Relaxed structures from a DFT study of an adlayer of Cp on N/Ti-terminated TiN(100)

They can include metastable forms and reference structures, such as a clean host or a free molecule. Learned potentials proposed many of the starting structures, and made any amorphous part.

A slab (C10H10N60Ti60), relaxed in rev-vdW-DF2 with the first 60 atoms held:
140
Lattice="12.3329 0 0 -5.8037 10.882 0 0 0 25" pbc="T T F"
N 0.01 0 6
Ti 7.627 0.363 6
N 2.912 0.726 6
Ti 10.529 1.088 6
N 5.814 1.451 6
Ti 1.098 1.814 6
N 8.716 2.176 6
Ti 4 2.539 6
N -0.715 2.902 6
Ti 6.902 3.265 6
N 2.186 3.627 6
Ti 9.804 3.99 6
N 5.088 4.353 6
Ti 0.373 4.715 6
N 7.99 5.078 6
Ti 3.275 5.441 6
N -1.441 5.804 6
Ti 6.177 6.167 6
N 1.461 6.529 6
Ti -3.255 6.892 6
N 4.363 7.255 6
Ti -0.353 7.617 6
N 7.265 7.98 6
Ti 2.549 8.343 6
N -2.166 8.706 6
Ti 5.451 9.068 6
N 0.736 9.431 6
Ti -3.98 9.794 6
N 3.637 10.156 6
Ti -1.078 10.519 6
Ti 0.01 0 8.115
N 7.627 0.363 8.115
Ti 2.912 0.726 8.115
N 10.529 1.088 8.115
Ti 5.814 1.451 8.115
N 1.098 1.814 8.115
Ti 8.716 2.176 8.115
N 4 2.539 8.115
Ti -0.715 2.902 8.115
N 6.902 3.265 8.115
Ti 2.186 3.627 8.115
N 9.804 3.99 8.115
Ti 5.088 4.353 8.115
N 0.373 4.715 8.115
Ti 7.99 5.078 8.115
N 3.275 5.441 8.115
Ti -1.441 5.804 8.115
N 6.177 6.167 8.115
Ti 1.461 6.529 8.115
N -3.255 6.892 8.115
Ti 4.363 7.255 8.115
N -0.353 7.617 8.115
Ti 7.265 7.98 8.115
N 2.549 8.343 8.115
Ti -2.166 8.706 8.115
N 5.451 9.068 8.115
Ti 0.736 9.431 8.115
N -3.98 9.794 8.115
Ti 3.637 10.156 8.115
N -1.078 10.519 8.115
Ti 7.628 0.363 10.222
N 2.909 0.727 10.249
Ti 10.535 1.095 10.229
N 5.813 1.456 10.25
Ti 1.098 1.828 10.234
Ti 3.995 2.55 10.235
Ti 6.902 3.275 10.234
Ti 9.811 3.996 10.239
Ti 0.378 4.713 10.197
Ti 3.273 5.442 10.245
Ti 6.174 6.171 10.197
Ti -3.265 6.887 10.238
Ti -0.35 7.606 10.234
Ti 2.553 8.33 10.236
Ti 5.453 9.054 10.233
Ti -3.987 9.786 10.229
N 3.64 10.154 10.248
Ti -1.078 10.52 10.222
N 0.01 0 10.251
N 8.718 2.18 10.252
N -0.714 2.904 10.255
N 2.189 3.63 10.256
N 5.087 4.355 10.258
N 7.992 5.078 10.255
N -1.443 5.805 10.254
N 1.463 6.527 10.258
N 4.36 7.252 10.257
N 7.263 7.978 10.255
N -2.169 8.702 10.251
N 0.737 9.427 10.251
Ti 0.01 0 12.241
Ti 2.913 0.732 12.242
Ti 5.813 1.455 12.241
Ti 8.724 2.182 12.243
N 0.363 4.72 12.218
N 6.18 6.156 12.219
Ti -2.174 8.701 12.242
Ti 0.737 9.427 12.242
Ti 3.637 10.152 12.241
Ti -0.702 2.92 12.299
Ti 2.168 3.641 12.309
Ti 5.093 4.366 12.291
Ti 7.976 5.093 12.29
Ti -1.427 5.791 12.286
Ti 1.456 6.514 12.302
Ti 4.381 7.242 12.306
Ti 7.251 7.961 12.31
N 7.627 0.363 12.39
N 10.531 1.089 12.399
N 1.103 1.8 12.365
N 4 2.539 12.41
N 6.904 3.252 12.37
N 9.791 3.988 12.379
N 3.276 5.441 12.35
N -3.24 6.897 12.376
N -0.354 7.631 12.368
N 2.55 8.344 12.411
N 5.447 9.083 12.363
N -3.981 9.793 12.399
N -1.077 10.52 12.39
C 1.431 4.093 14.811
C 5.268 6.998 14.83
C 6.656 7.337 14.815
C 0.131 3.512 14.875
C 1.276 5.509 14.869
C 5.167 5.586 14.939
C 7.397 6.128 14.921
H -0.08 2.449 15.004
H 2.37 3.549 14.954
C -0.815 4.564 14.972
C 6.479 5.052 14.994
C -0.111 5.793 14.967
H 8.478 6.059 15.046
H 2.084 6.232 15.003
H 4.448 7.709 14.965
H 7.062 8.343 14.953
H 6.734 4.004 15.139
H -1.888 4.439 15.108
H 4.243 5.027 15.081
H -0.548 6.781 15.105

A slab (C10H10N60Ti60), relaxed in rev-vdW-DF2 with the first 60 atoms held:
140
Lattice="12.3329 0 0 -5.8037 10.882 0 0 0 25" pbc="T T F"
N 0.01 0 6
Ti 7.627 0.363 6
N 2.912 0.726 6
Ti 10.529 1.088 6
N 5.814 1.451 6
Ti 1.098 1.814 6
N 8.716 2.176 6
Ti 4 2.539 6
N -0.715 2.902 6
Ti 6.902 3.265 6
N 2.186 3.627 6
Ti 9.804 3.99 6
N 5.088 4.353 6
Ti 0.373 4.715 6
N 7.99 5.078 6
Ti 3.275 5.441 6
N -1.441 5.804 6
Ti 6.177 6.167 6
N 1.461 6.529 6
Ti -3.255 6.892 6
N 4.363 7.255 6
Ti -0.353 7.617 6
N 7.265 7.98 6
Ti 2.549 8.343 6
N -2.166 8.706 6
Ti 5.451 9.068 6
N 0.736 9.431 6
Ti -3.98 9.794 6
N 3.637 10.156 6
Ti -1.078 10.519 6
Ti 0.01 0 8.115
N 7.627 0.363 8.115
Ti 2.912 0.726 8.115
N 10.529 1.088 8.115
Ti 5.814 1.451 8.115
N 1.098 1.814 8.115
Ti 8.716 2.176 8.115
N 4 2.539 8.115
Ti -0.715 2.902 8.115
N 6.902 3.265 8.115
Ti 2.186 3.627 8.115
N 9.804 3.99 8.115
Ti 5.088 4.353 8.115
N 0.373 4.715 8.115
Ti 7.99 5.078 8.115
N 3.275 5.441 8.115
Ti -1.441 5.804 8.115
N 6.177 6.167 8.115
Ti 1.461 6.529 8.115
N -3.255 6.892 8.115
Ti 4.363 7.255 8.115
N -0.353 7.617 8.115
Ti 7.265 7.98 8.115
N 2.549 8.343 8.115
Ti -2.166 8.706 8.115
N 5.451 9.068 8.115
Ti 0.736 9.431 8.115
N -3.98 9.794 8.115
Ti 3.637 10.156 8.115
N -1.078 10.519 8.115
N 0.011 0.005 10.25
Ti 7.627 0.373 10.234
N 2.914 0.73 10.25
Ti 10.53 1.102 10.235
Ti 1.096 1.828 10.234
Ti 4.006 2.55 10.24
Ti 6.904 3.267 10.197
Ti 9.805 3.991 10.244
Ti 0.369 4.714 10.197
Ti 3.271 5.43 10.24
Ti 6.177 6.152 10.234
Ti -3.254 6.878 10.236
Ti -0.354 7.606 10.234
N 7.264 7.975 10.25
Ti 2.544 8.339 10.227
N -2.166 8.703 10.249
Ti 5.45 9.069 10.222
Ti -3.98 9.793 10.222
N 3.637 10.16 10.248
Ti -1.073 10.523 10.228
N 5.814 1.453 10.255
N 8.719 2.179 10.258
N -0.716 2.905 10.257
N 2.188 3.627 10.257
N 5.087 4.353 10.256
N 7.991 5.075 10.258
N -1.444 5.801 10.258
N 1.461 6.527 10.255
N 4.361 7.251 10.25
N 0.735 9.431 10.251
Ti 0.008 0.005 12.241
Ti 2.918 0.729 12.239
N 6.9 3.254 12.219
N 0.38 4.724 12.219
Ti 4.356 7.251 12.24
Ti 7.266 7.977 12.24
Ti -2.167 8.7 12.243
Ti 0.735 9.432 12.243
Ti 3.638 10.162 12.242
Ti 5.824 1.466 12.288
Ti 8.703 2.189 12.293
Ti -0.705 2.92 12.311
Ti 2.172 3.642 12.301
N 9.803 3.99 12.35
Ti 5.105 4.337 12.308
Ti 7.979 5.061 12.309
Ti -1.428 5.79 12.301
Ti 1.45 6.515 12.287
N 7.631 0.352 12.371
N 10.532 1.089 12.41
N 1.101 1.798 12.363
N 3.985 2.535 12.378
N 3.29 5.445 12.379
N 6.173 6.182 12.362
N -3.257 6.891 12.41
N -0.357 7.629 12.37
N 2.549 8.344 12.399
N 5.451 9.069 12.389
N -3.981 9.793 12.389
N -1.079 10.519 12.399
C -0.262 3.647 14.808
C 5.987 4.135 14.831
C 7.388 4.412 14.816
C 5.823 2.729 14.944
C 8.075 3.17 14.919
C 1.159 3.749 14.872
C -0.794 4.969 14.874
C 7.109 2.137 14.994
H -0.832 2.724 14.952
H 1.847 2.91 15
H 5.198 4.88 14.966
C 1.496 5.121 14.974
H -1.848 5.221 15.008
H 7.836 5.401 14.956
C 0.295 5.873 14.974
H 7.32 1.079 15.139
H 4.874 2.211 15.074
H 9.15 3.052 15.055
H 2.499 5.521 15.111
H 0.214 6.95 15.114

A slab (C15H15N60Ti60), relaxed in rev-vdW-DF2 with the first 60 atoms held:
150
Lattice="12.3329 0 0 -5.8037 10.882 0 0 0 25" pbc="T T F"
N 0.01 0 6
Ti 7.627 0.363 6
N 2.912 0.726 6
Ti 10.529 1.088 6
N 5.814 1.451 6
Ti 1.098 1.814 6
N 8.716 2.176 6
Ti 4 2.539 6
N -0.715 2.902 6
Ti 6.902 3.265 6
N 2.186 3.627 6
Ti 9.804 3.99 6
N 5.088 4.353 6
Ti 0.373 4.715 6
N 7.99 5.078 6
Ti 3.275 5.441 6
N -1.441 5.804 6
Ti 6.177 6.167 6
N 1.461 6.529 6
Ti -3.255 6.892 6
N 4.363 7.255 6
Ti -0.353 7.617 6
N 7.265 7.98 6
Ti 2.549 8.343 6
N -2.166 8.706 6
Ti 5.451 9.068 6
N 0.736 9.431 6
Ti -3.98 9.794 6
N 3.637 10.156 6
Ti -1.078 10.519 6
Ti 0.01 0 8.115
N 7.627 0.363 8.115
Ti 2.912 0.726 8.115
N 10.529 1.088 8.115
Ti 5.814 1.451 8.115
N 1.098 1.814 8.115
Ti 8.716 2.176 8.115
N 4 2.539 8.115
Ti -0.715 2.902 8.115
N 6.902 3.265 8.115
Ti 2.186 3.627 8.115
N 9.804 3.99 8.115
Ti 5.088 4.353 8.115
N 0.373 4.715 8.115
Ti 7.99 5.078 8.115
N 3.275 5.441 8.115
Ti -1.441 5.804 8.115
N 6.177 6.167 8.115
Ti 1.461 6.529 8.115
N -3.255 6.892 8.115
Ti 4.363 7.255 8.115
N -0.353 7.617 8.115
Ti 7.265 7.98 8.115
N 2.549 8.343 8.115
Ti -2.166 8.706 8.115
N 5.451 9.068 8.115
Ti 0.736 9.431 8.115
N -3.98 9.794 8.115
Ti 3.637 10.156 8.115
N -1.078 10.519 8.115
Ti 7.63 0.362 10.198
Ti 10.529 1.087 10.245
Ti 1.099 1.817 10.198
Ti 3.997 2.545 10.246
Ti 6.9 3.268 10.244
Ti 9.8 3.98 10.242
Ti 0.376 4.7 10.232
Ti 3.282 5.434 10.241
Ti 6.175 6.165 10.198
Ti -3.266 6.887 10.233
Ti -0.349 7.625 10.228
Ti 2.558 8.352 10.239
Ti 5.446 9.067 10.246
Ti -3.984 9.798 10.239
Ti -1.074 10.527 10.238
N 2.914 0.727 10.255
N 5.812 1.456 10.258
N 8.715 2.176 10.26
N -0.719 2.899 10.257
N 2.188 3.627 10.258
N 5.088 4.352 10.259
N 7.99 5.074 10.258
N -1.441 5.801 10.251
N 1.464 6.528 10.252
N 4.361 7.254 10.257
N 7.262 7.983 10.256
N -2.168 8.707 10.253
N 0.737 9.432 10.255
N 3.641 10.158 10.258
N -5.795 10.881 10.258
N 7.616 0.361 12.215
N 1.1 1.804 12.217
Ti -1.447 5.794 12.242
N 6.184 6.175 12.216
Ti 1.464 6.531 12.24
Ti -2.164 8.711 12.244
Ti 0.016 0.009 12.29
Ti 2.899 0.739 12.292
Ti 5.826 1.444 12.29
Ti 8.713 2.165 12.302
Ti -0.696 2.889 12.304
Ti 2.179 3.608 12.315
Ti 5.093 4.368 12.312
Ti 7.971 5.084 12.298
Ti 4.383 7.249 12.303
Ti 7.255 7.969 12.291
Ti 0.745 9.448 12.296
Ti 3.619 10.163 12.311
N 10.53 1.089 12.351
N 4.016 2.546 12.383
N 6.903 3.264 12.35
N 9.805 3.989 12.422
N 0.368 4.73 12.361
N 3.258 5.434 12.373
N -3.243 6.894 12.367
N -0.352 7.618 12.399
N 2.554 8.326 12.373
N 5.446 9.084 12.386
N -3.978 9.781 12.379
N -1.091 10.517 12.376
C 0.226 2.678 14.835
C 1.622 2.977 14.806
C 5.486 5.162 14.814
C 2.916 10.682 14.816
C 8.44 1.199 14.854
C 0.084 1.27 14.949
C 7.032 1.358 14.947
C 2.329 1.745 14.91
C 6.908 5.224 14.888
C 4.991 6.499 14.854
C 1.674 9.99 14.891
C 6.443 0.07 14.973
C 1.38 0.698 14.993
H 3.408 1.645 15.039
H 9.183 1.989 14.995
H -0.573 3.412 14.97
H 2.056 3.971 14.953
H 4.879 4.262 14.962
H 7.577 4.372 15.024
C 7.283 6.589 14.974
H 3.945 6.782 14.993
C 6.105 7.374 14.955
H 1.558 8.913 15.019
H 3.898 10.223 14.966
H 11.477 0.741 15.096
H 6.508 2.302 15.096
H 8.297 6.96 15.114
H 6.054 8.454 15.091
H -4.198 10.524 15.142
H -0.42 10.737 15.11

A slab (C15H15N60Ti60), relaxed in rev-vdW-DF2 with the first 60 atoms held:
150
Lattice="12.3329 0 0 -5.8037 10.882 0 0 0 25" pbc="T T F"
N 0.01 0 6
Ti 7.627 0.363 6
N 2.912 0.726 6
Ti 10.529 1.088 6
N 5.814 1.451 6
Ti 1.098 1.814 6
N 8.716 2.176 6
Ti 4 2.539 6
N -0.715 2.902 6
Ti 6.902 3.265 6
N 2.186 3.627 6
Ti 9.804 3.99 6
N 5.088 4.353 6
Ti 0.373 4.715 6
N 7.99 5.078 6
Ti 3.275 5.441 6
N -1.441 5.804 6
Ti 6.177 6.167 6
N 1.461 6.529 6
Ti -3.255 6.892 6
N 4.363 7.255 6
Ti -0.353 7.617 6
N 7.265 7.98 6
Ti 2.549 8.343 6
N -2.166 8.706 6
Ti 5.451 9.068 6
N 0.736 9.431 6
Ti -3.98 9.794 6
N 3.637 10.156 6
Ti -1.078 10.519 6
Ti 0.01 0 8.115
N 7.627 0.363 8.115
Ti 2.912 0.726 8.115
N 10.529 1.088 8.115
Ti 5.814 1.451 8.115
N 1.098 1.814 8.115
Ti 8.716 2.176 8.115
N 4 2.539 8.115
Ti -0.715 2.902 8.115
N 6.902 3.265 8.115
Ti 2.186 3.627 8.115
N 9.804 3.99 8.115
Ti 5.088 4.353 8.115
N 0.373 4.715 8.115
Ti 7.99 5.078 8.115
N 3.275 5.441 8.115
Ti -1.441 5.804 8.115
N 6.177 6.167 8.115
Ti 1.461 6.529 8.115
N -3.255 6.892 8.115
Ti 4.363 7.255 8.115
N -0.353 7.617 8.115
Ti 7.265 7.98 8.115
N 2.549 8.343 8.115
Ti -2.166 8.706 8.115
N 5.451 9.068 8.115
Ti 0.736 9.431 8.115
N -3.98 9.794 8.115
Ti 3.637 10.156 8.115
N -1.078 10.519 8.115
Ti 7.62 0.357 10.239
Ti 10.524 1.082 10.227
Ti 1.114 1.816 10.232
Ti 3.999 2.534 10.198
Ti 6.896 3.264 10.239
Ti 9.803 4.002 10.233
Ti 0.378 4.725 10.241
Ti 3.275 5.443 10.244
Ti 6.176 6.172 10.246
Ti -3.254 6.894 10.197
Ti -0.356 7.617 10.244
Ti 2.551 8.34 10.198
Ti 5.447 9.056 10.239
Ti -3.97 9.791 10.241
Ti -1.084 10.521 10.246
N 2.913 0.724 10.257
N 5.813 1.448 10.256
N 8.714 2.177 10.253
N -0.713 2.903 10.251
N 2.187 3.631 10.257
N 5.089 4.355 10.258
N 7.987 5.078 10.256
N -1.438 5.806 10.258
N 1.461 6.53 10.259
N 4.364 7.251 10.258
N 7.265 7.982 10.257
N -2.165 8.706 10.259
N 0.731 9.43 10.258
N 3.637 10.155 10.255
N -5.792 10.88 10.253
Ti 8.711 2.172 12.244
N 4.005 2.547 12.218
Ti -0.711 2.912 12.242
N -3.261 6.882 12.217
N 2.548 8.355 12.215
Ti -5.793 10.879 12.24
Ti 2.926 0.741 12.318
Ti 5.793 1.457 12.302
Ti 2.205 3.618 12.296
Ti 5.085 4.343 12.287
Ti 7.996 5.092 12.288
Ti -1.455 5.818 12.299
Ti 1.47 6.538 12.305
Ti 4.349 7.266 12.311
N -0.351 7.616 12.348
Ti 7.278 7.965 12.302
Ti -2.178 8.693 12.313
Ti 0.748 9.423 12.291
Ti 3.628 10.14 12.293
N 7.623 0.374 12.378
N 10.529 1.088 12.399
N 1.084 1.811 12.363
N 6.915 3.268 12.378
N 9.807 3.979 12.368
N 0.374 4.715 12.422
N 3.275 5.439 12.351
N 6.162 6.163 12.388
N 5.467 9.072 12.375
N -3.981 9.812 12.371
N -1.077 10.5 12.381
C 3.369 1.417 14.796
C 2.136 7.228 14.836
C 3.519 7.581 14.821
C -2.637 7.972 14.806
H 2.825 0.479 14.948
C 4.789 1.566 14.861
C 2.796 2.721 14.88
C -2.078 6.662 14.877
C -4.056 7.84 14.866
C 1.382 8.43 14.932
C 3.606 8.998 14.912
H 5.502 0.749 14.991
H 1.734 2.937 15.007
C 5.079 2.949 14.978
C 3.852 3.659 14.986
C 9.187 5.735 14.974
H 1.741 6.217 14.977
H -1.019 6.431 15.012
C 7.97 6.459 14.969
H 4.356 6.891 14.966
H 7.57 8.662 15
H -2.086 8.906 14.958
C 2.291 9.516 14.98
H 4.526 9.568 15.042
H 6.07 3.38 15.122
H 3.733 4.729 15.144
H 9.292 4.66 15.117
H 6.975 6.039 15.11
H 0.304 8.491 15.078
H 2.027 10.563 15.123

A slab (C15H15N60Ti60), relaxed in rev-vdW-DF2 with the first 60 atoms held:
150
Lattice="12.3329 0 0 -5.8037 10.882 0 0 0 25" pbc="T T F"
N 0.01 0 6
Ti 7.627 0.363 6
N 2.912 0.726 6
Ti 10.529 1.088 6
N 5.814 1.451 6
Ti 1.098 1.814 6
N 8.716 2.176 6
Ti 4 2.539 6
N -0.715 2.902 6
Ti 6.902 3.265 6
N 2.186 3.627 6
Ti 9.804 3.99 6
N 5.088 4.353 6
Ti 0.373 4.715 6
N 7.99 5.078 6
Ti 3.275 5.441 6
N -1.441 5.804 6
Ti 6.177 6.167 6
N 1.461 6.529 6
Ti -3.255 6.892 6
N 4.363 7.255 6
Ti -0.353 7.617 6
N 7.265 7.98 6
Ti 2.549 8.343 6
N -2.166 8.706 6
Ti 5.451 9.068 6
N 0.736 9.431 6
Ti -3.98 9.794 6
N 3.637 10.156 6
Ti -1.078 10.519 6
Ti 0.01 0 8.115
N 7.627 0.363 8.115
Ti 2.912 0.726 8.115
N 10.529 1.088 8.115
Ti 5.814 1.451 8.115
N 1.098 1.814 8.115
Ti 8.716 2.176 8.115
N 4 2.539 8.115
Ti -0.715 2.902 8.115
N 6.902 3.265 8.115
Ti 2.186 3.627 8.115
N 9.804 3.99 8.115
Ti 5.088 4.353 8.115
N 0.373 4.715 8.115
Ti 7.99 5.078 8.115
N 3.275 5.441 8.115
Ti -1.441 5.804 8.115
N 6.177 6.167 8.115
Ti 1.461 6.529 8.115
N -3.255 6.892 8.115
Ti 4.363 7.255 8.115
N -0.353 7.617 8.115
Ti 7.265 7.98 8.115
N 2.549 8.343 8.115
Ti -2.166 8.706 8.115
N 5.451 9.068 8.115
Ti 0.736 9.431 8.115
N -3.98 9.794 8.115
Ti 3.637 10.156 8.115
N -1.078 10.519 8.115
Ti 7.627 0.376 10.234
Ti 10.535 1.095 10.242
Ti 1.101 1.813 10.245
Ti 3.998 2.541 10.247
Ti 6.903 3.266 10.197
Ti 9.798 3.99 10.244
Ti 0.376 4.715 10.199
Ti 3.268 5.431 10.238
Ti 6.186 6.163 10.241
Ti -3.26 6.891 10.246
Ti -0.354 7.609 10.238
Ti 2.544 8.334 10.229
Ti 5.466 9.075 10.233
Ti -3.982 9.794 10.197
Ti -1.085 10.524 10.239
N 0.011 0.005 10.256
N 2.912 0.727 10.26
N 5.811 1.452 10.257
N 8.719 2.178 10.258
N -0.715 2.902 10.26
N 2.187 3.624 10.258
N 5.087 4.354 10.256
N 7.991 5.079 10.259
N -1.446 5.803 10.257
N 1.461 6.527 10.255
N 4.365 7.253 10.252
N 7.266 7.979 10.258
N -2.165 8.703 10.254
N 0.734 9.432 10.253
N 3.639 10.157 10.252
N 6.892 3.258 12.216
N 0.364 4.72 12.216
Ti 4.362 7.251 12.239
Ti 0.733 9.426 12.243
N -3.97 9.789 12.216
Ti 3.644 10.168 12.243
Ti 2.906 0.715 12.301
Ti 5.819 1.465 12.293
N 1.098 1.814 12.348
Ti 8.699 2.192 12.303
Ti -0.709 2.909 12.295
Ti 2.172 3.641 12.312
Ti 5.102 4.339 12.296
Ti 7.98 5.067 12.312
Ti -1.428 5.798 12.288
Ti 1.45 6.51 12.305
Ti 7.278 7.995 12.305
Ti -2.183 8.711 12.287
Ti -5.772 10.871 12.308
N 7.632 0.351 12.366
N 10.531 1.088 12.421
N 3.984 2.537 12.387
N 9.805 3.99 12.352
N 3.292 5.445 12.371
N 6.175 6.184 12.375
N -3.252 6.877 12.387
N -0.355 7.63 12.376
N 2.55 8.342 12.398
N 5.437 9.067 12.363
N -1.064 10.524 12.377
C 8.043 2.905 14.85
C 1.5 4.172 14.806
C 7.589 4.257 14.819
C 1.303 5.587 14.838
C -5.06 10.378 14.809
C 2.037 0.091 14.884
C 6.903 2.065 14.945
C 0.22 3.557 14.902
C 6.167 4.238 14.895
C 7.443 8.963 14.856
H 12.126 0.02 14.956
H 2.235 1.155 15.023
H 0.04 2.489 15.042
H 9.079 2.585 14.988
C 5.75 2.886 14.975
H 2.461 3.671 14.954
C -0.756 4.582 14.989
H 5.529 5.113 15.032
H 8.214 5.144 14.966
C -0.089 5.83 14.955
H 2.093 6.33 14.969
H 6.64 8.234 14.992
C -3.501 8.694 14.96
C -2.81 9.93 14.976
H 6.923 0.984 15.082
H 4.727 2.541 15.117
H -1.822 4.433 15.148
H -0.552 6.808 15.089
H -3.055 7.709 15.098
H -1.739 10.063 15.119

A slab (C15H15N60Ti60), relaxed in rev-vdW-DF2 with the first 60 atoms held:
150
Lattice="12.3329 0 0 -5.8037 10.882 0 0 0 25" pbc="T T F"
N 0.01 0 6
Ti 7.627 0.363 6
N 2.912 0.726 6
Ti 10.529 1.088 6
N 5.814 1.451 6
Ti 1.098 1.814 6
N 8.716 2.176 6
Ti 4 2.539 6
N -0.715 2.902 6
Ti 6.902 3.265 6
N 2.186 3.627 6
Ti 9.804 3.99 6
N 5.088 4.353 6
Ti 0.373 4.715 6
N 7.99 5.078 6
Ti 3.275 5.441 6
N -1.441 5.804 6
Ti 6.177 6.167 6
N 1.461 6.529 6
Ti -3.255 6.892 6
N 4.363 7.255 6
Ti -0.353 7.617 6
N 7.265 7.98 6
Ti 2.549 8.343 6
N -2.166 8.706 6
Ti 5.451 9.068 6
N 0.736 9.431 6
Ti -3.98 9.794 6
N 3.637 10.156 6
Ti -1.078 10.519 6
Ti 0.01 0 8.115
N 7.627 0.363 8.115
Ti 2.912 0.726 8.115
N 10.529 1.088 8.115
Ti 5.814 1.451 8.115
N 1.098 1.814 8.115
Ti 8.716 2.176 8.115
N 4 2.539 8.115
Ti -0.715 2.902 8.115
N 6.902 3.265 8.115
Ti 2.186 3.627 8.115
N 9.804 3.99 8.115
Ti 5.088 4.353 8.115
N 0.373 4.715 8.115
Ti 7.99 5.078 8.115
N 3.275 5.441 8.115
Ti -1.441 5.804 8.115
N 6.177 6.167 8.115
Ti 1.461 6.529 8.115
N -3.255 6.892 8.115
Ti 4.363 7.255 8.115
N -0.353 7.617 8.115
Ti 7.265 7.98 8.115
N 2.549 8.343 8.115
Ti -2.166 8.706 8.115
N 5.451 9.068 8.115
Ti 0.736 9.431 8.115
N -3.98 9.794 8.115
Ti 3.637 10.156 8.115
N -1.078 10.519 8.115
Ti 7.627 0.361 10.245
Ti 10.523 1.08 10.241
Ti 1.099 1.802 10.233
Ti 4.006 2.538 10.239
Ti 6.904 3.268 10.198
Ti 9.788 3.987 10.232
Ti 0.378 4.722 10.228
Ti 3.28 5.448 10.239
Ti 6.183 6.166 10.245
Ti -3.265 6.895 10.241
Ti -0.349 7.629 10.239
Ti 2.547 8.345 10.198
Ti 5.454 9.068 10.244
Ti -3.98 9.792 10.197
Ti -1.078 10.514 10.246
N 2.915 0.725 10.256
N 5.813 1.449 10.258
N 8.714 2.172 10.257
N -0.718 2.901 10.251
N 2.188 3.627 10.253
N 5.088 4.356 10.256
N 7.989 5.08 10.257
N -1.443 5.806 10.252
N 1.461 6.531 10.255
N 4.368 7.256 10.258
N 7.264 7.98 10.259
N -2.166 8.704 10.257
N 0.735 9.435 10.258
N 3.637 10.156 10.259
N -5.797 10.88 10.258
Ti -0.721 2.892 12.242
N 6.893 3.26 12.218
Ti 2.191 3.632 12.244
Ti -1.441 5.807 12.24
N 2.551 8.332 12.215
N -3.975 9.804 12.217
Ti 2.906 0.712 12.289
Ti 5.818 1.46 12.288
Ti 8.696 2.187 12.3
Ti 5.107 4.348 12.297
Ti 7.976 5.062 12.317
Ti 1.471 6.545 12.295
Ti 4.35 7.263 12.291
Ti 7.276 7.992 12.313
Ti -2.18 8.721 12.303
N 5.449 9.07 12.349
Ti 0.75 9.419 12.311
Ti 3.628 10.149 12.303
Ti -5.78 10.868 12.298
N 7.628 0.364 12.352
N 10.528 1.089 12.422
N 1.095 1.825 12.368
N 3.987 2.536 12.378
N 9.818 3.993 12.362
N 0.373 4.716 12.399
N 3.279 5.429 12.377
N 6.175 6.186 12.381
N -3.253 6.874 12.372
N -0.37 7.614 12.373
N -1.063 10.522 12.387
C 7.617 4.333 14.798
C -4.568 8.706 14.809
C 1.559 9.07 14.819
C 2.935 9.448 14.847
C 8.083 2.984 14.855
C 6.194 4.3 14.887
H 8.238 5.222 14.949
C 1.498 7.65 14.901
C 3.71 8.261 14.939
C -3.151 8.871 14.858
C -5.156 10.002 14.884
C 1.694 0.073 14.976
C 6.952 2.136 14.969
H 9.124 2.682 14.987
C 5.79 2.947 14.989
H 5.549 5.171 15.012
H 0.588 7.064 15.029
C 2.822 7.157 14.975
H 7.237 7.759 14.96
H -2.426 8.066 14.995
H 0.709 9.743 14.967
H 6.113 10.21 15.019
C -2.876 10.259 14.963
H 3.309 10.467 14.988
H 1.565 1.145 15.119
H 6.985 1.058 15.123
H 4.769 2.597 15.136
H 3.105 6.114 15.114
H 4.789 8.217 15.087
H -1.89 10.702 15.101
